Relaxed structures: Pbam Ca2SnO4(101) on Fm-3m Rb2O(110)

1 cell of Ca2SnO4(101) on 2 of Rb2O(110), with [10-1] along [001]; the film is strained by +1.4% and −2.0% in the plane and +0.3% along its normal. The learned potential PET-MAD placed the film on the substrate, for up to three pairs of terminations. DFT then relaxed up to 6 Å on each side of the interface, with the rest of the substrate held and the rest of the film rigid, and the same atoms of each slab alone.

The interface (26 Ca, 68 O, 32 Rb and 13 Sn atoms), relaxed in r2SCAN+rVV10:
139
Lattice="0 6.7058 0 -9.4834 0 0 0 0 50.4" pbc="T T F"
Rb -9.479 1.752 6.902
Rb -4.737 1.752 6.902
Rb -4.745 4.96 6.903
Rb -0.004 4.96 6.903
O -7.122 3.351 7.267
O -2.38 3.351 7.267
O -4.747 0 9.215
O -0.006 0 9.215
Rb -7.112 1.66 9.403
Rb -2.371 1.66 9.403
Rb -7.115 5.045 9.398
Rb -2.374 5.045 9.398
Rb -4.742 1.676 11.777
Rb 0 1.676 11.777
O -7.113 3.353 11.777
O -2.371 3.353 11.777
Rb -4.742 5.029 11.777
Rb 0 5.029 11.777
O -4.742 0 14.148
O 0 0 14.148
Rb -7.113 1.676 14.148
Rb -2.371 1.676 14.148
Rb -7.113 5.029 14.148
Rb -2.371 5.029 14.148
Rb -4.742 1.676 16.519
Rb 0 1.676 16.519
O -7.113 3.353 16.519
O -2.371 3.353 16.519
Rb -4.742 5.029 16.519
Rb 0 5.029 16.519
O -4.742 0 18.89
O 0 0 18.89
Rb -7.113 1.676 18.89
Rb -2.371 1.676 18.89
Rb -7.113 5.029 18.89
Rb -2.371 5.029 18.89
Rb -9.348 1.616 21.17
O -2.355 3.306 21.204
Rb -4.762 4.921 21.22
O -7.176 3.364 21.285
Rb -9.451 4.963 21.274
Rb -5.046 1.594 21.526
Rb -2.273 1.384 23.233
Rb -2.373 4.79 23.508
O -4.595 6.452 23.687
O -0.029 6.529 23.655
Rb -7.061 5.219 23.776
Rb -8.239 2.078 24.373
O -0.751 3.719 25.581
Ca -4.116 0.149 25.781
O -2.064 0.992 25.939
Ca -0.461 6.114 25.866
O -4.367 2.45 26.302
Sn -2.396 2.918 26.356
O -7.561 5.264 26.749
O -3.092 4.883 26.829
O -8.87 1.216 26.99
Ca -5.462 4.201 27.254
Ca -8.898 3.524 27.574
Sn -7.246 0.371 27.681
O -5.33 6.559 27.792
O -6.67 2.41 28.274
O -2.005 2.773 28.342
O -0.613 5.393 28.43
Ca -4.233 1.724 28.677
Sn -2.486 4.778 28.871
Ca -0.755 0.947 28.995
O -4.343 4.043 29.282
O -7.665 0.169 29.66
O -2.961 6.685 29.655
O -9.041 2.84 29.871
Ca -5.461 5.892 30.129
Sn -7.194 2.203 30.321
Ca -8.985 5.124 30.491
O -5.344 1.493 30.701
O -1.984 4.43 30.951
O -6.731 4.145 31.067
O -0.603 0.338 31.326
Ca -4.188 3.383 31.51
Sn -2.461 6.358 31.716
Ca -0.736 2.631 31.921
O -4.32 5.677 32.107
O -7.675 1.868 32.365
O -2.933 1.607 32.491
O -9.057 4.505 32.75
Ca -5.484 0.856 32.94
Sn -7.203 3.825 33.141
Ca -8.922 0.09 33.341
O -5.348 3.145 33.532
O -1.991 6.043 33.792
O -6.731 5.783 33.918
O -0.603 1.976 34.176
Ca -4.188 5.021 34.361
Sn -2.461 1.29 34.566
Ca -0.736 4.269 34.771
O -4.32 0.609 34.957
O -7.675 3.506 35.215
O -2.933 3.245 35.342
O -9.057 6.143 35.6
Ca -5.484 2.494 35.79
Sn -7.203 5.463 35.992
Ca -8.922 1.728 36.192
O -5.348 4.783 36.383
O -1.991 0.976 36.642
O -6.731 0.715 36.768
O -0.603 3.614 37.027
Ca -4.188 6.659 37.212
Sn -2.461 2.929 37.417
Ca -0.736 5.907 37.622
O -4.32 2.247 37.808
O -7.675 5.144 38.066
O -2.933 4.883 38.192
O -9.072 1.077 38.426
Ca -5.436 4.174 38.666
Sn -7.215 0.379 38.809
Ca -8.957 3.386 39.011
O -5.366 6.445 39.261
O -6.776 2.41 39.436
O -1.952 2.614 39.476
O -0.567 5.244 39.866
Ca -4.149 1.602 40.072
Sn -2.428 4.542 40.277
Ca -0.704 0.827 40.44
O -4.278 3.879 40.706
O -7.742 0.183 40.867
O -2.894 6.53 40.877
Sn -7.155 2.206 41.437
O -9.104 2.698 41.381
Ca -5.546 5.838 41.644
Ca -8.919 5.103 41.905
O -5.457 1.415 42.024
O -6.84 4.022 42.286
O -1.806 4.353 42.325
O -0.606 0.172 42.813
Sn -2.567 6.358 42.92
Ca -4.373 3.212 43.005
Ca -0.933 2.421 43.241
O -2.891 1.585 43.441
O -4.185 5.427 43.478

The strained slab of Pbam Ca2SnO4(101) alone (26 Ca, 52 O and 13 Sn atoms), relaxed in r2SCAN+rVV10:
91
Lattice="0 6.7058 0 -9.4834 0 0 0 0 32" pbc="T T F"
O -2.036 0.996 7.13
O -0.745 3.854 7.086
Ca -3.991 0.153 7.33
Sn -2.361 2.927 7.646
Ca -0.557 6.069 7.575
O -4.313 2.399 7.757
O -3.127 4.928 8.236
O -7.58 5.264 8.293
O -8.952 1.163 8.535
Ca -5.499 4.173 8.662
Ca -8.882 3.452 8.929
Sn -7.258 0.379 9.126
O -5.315 6.584 9.178
O -6.674 2.393 9.699
O -2.029 2.756 9.678
O -0.655 5.407 9.855
Ca -4.231 1.747 10.121
Sn -2.505 4.743 10.287
Ca -0.774 0.979 10.491
O -4.364 4.037 10.698
O -7.643 0.169 11.119
O -2.978 6.672 11.081
O -9.049 2.841 11.303
Ca -5.458 5.895 11.552
Sn -7.201 2.2 11.758
Ca -8.982 5.114 11.901
O -5.343 1.498 12.135
O -2 4.413 12.365
O -6.739 4.139 12.499
O -0.612 0.332 12.758
Ca -4.196 3.377 12.943
Sn -2.469 6.353 13.148
Ca -0.744 2.625 13.353
O -4.329 5.671 13.539
O -7.683 1.862 13.797
O -2.941 1.602 13.924
O -9.065 4.499 14.182
Ca -5.492 0.851 14.372
Sn -7.212 3.82 14.573
Ca -8.93 0.085 14.774
O -5.357 3.139 14.964
O -1.999 6.038 15.224
O -6.739 5.777 15.35
O -0.612 1.97 15.609
Ca -4.196 5.015 15.793
Sn -2.469 1.285 15.999
Ca -0.744 4.263 16.203
O -4.329 0.604 16.389
O -7.683 3.5 16.647
O -2.941 3.24 16.774
O -9.065 6.137 17.032
Ca -5.492 2.489 17.222
Sn -7.212 5.458 17.424
Ca -8.93 1.723 17.624
O -5.357 4.777 17.815
O -1.999 0.97 18.075
O -6.739 0.709 18.2
O -0.612 3.609 18.459
Ca -4.196 6.653 18.644
Sn -2.469 2.923 18.849
Ca -0.744 5.901 19.054
O -4.329 2.242 19.24
O -7.683 5.138 19.498
O -2.941 4.878 19.625
O -9.08 1.071 19.858
Ca -5.444 4.169 20.098
Sn -7.223 0.373 20.242
Ca -8.965 3.38 20.444
O -5.375 6.44 20.693
O -6.785 2.405 20.868
O -1.96 2.608 20.908
O -0.576 5.239 21.298
Ca -4.158 1.596 21.504
Sn -2.436 4.536 21.709
Ca -0.712 0.822 21.872
O -4.287 3.873 22.138
O -7.75 0.177 22.299
O -2.902 6.525 22.309
O -9.113 2.692 22.813
Sn -7.164 2.2 22.869
Ca -5.554 5.832 23.077
Ca -8.927 5.098 23.337
O -5.466 1.41 23.456
O -6.849 4.017 23.718
O -1.815 4.347 23.758
O -0.614 0.167 24.245
Ca -4.382 3.206 24.437
Sn -2.575 6.353 24.352
Ca -0.942 2.416 24.673
O -2.899 1.579 24.873
O -4.193 5.421 24.91
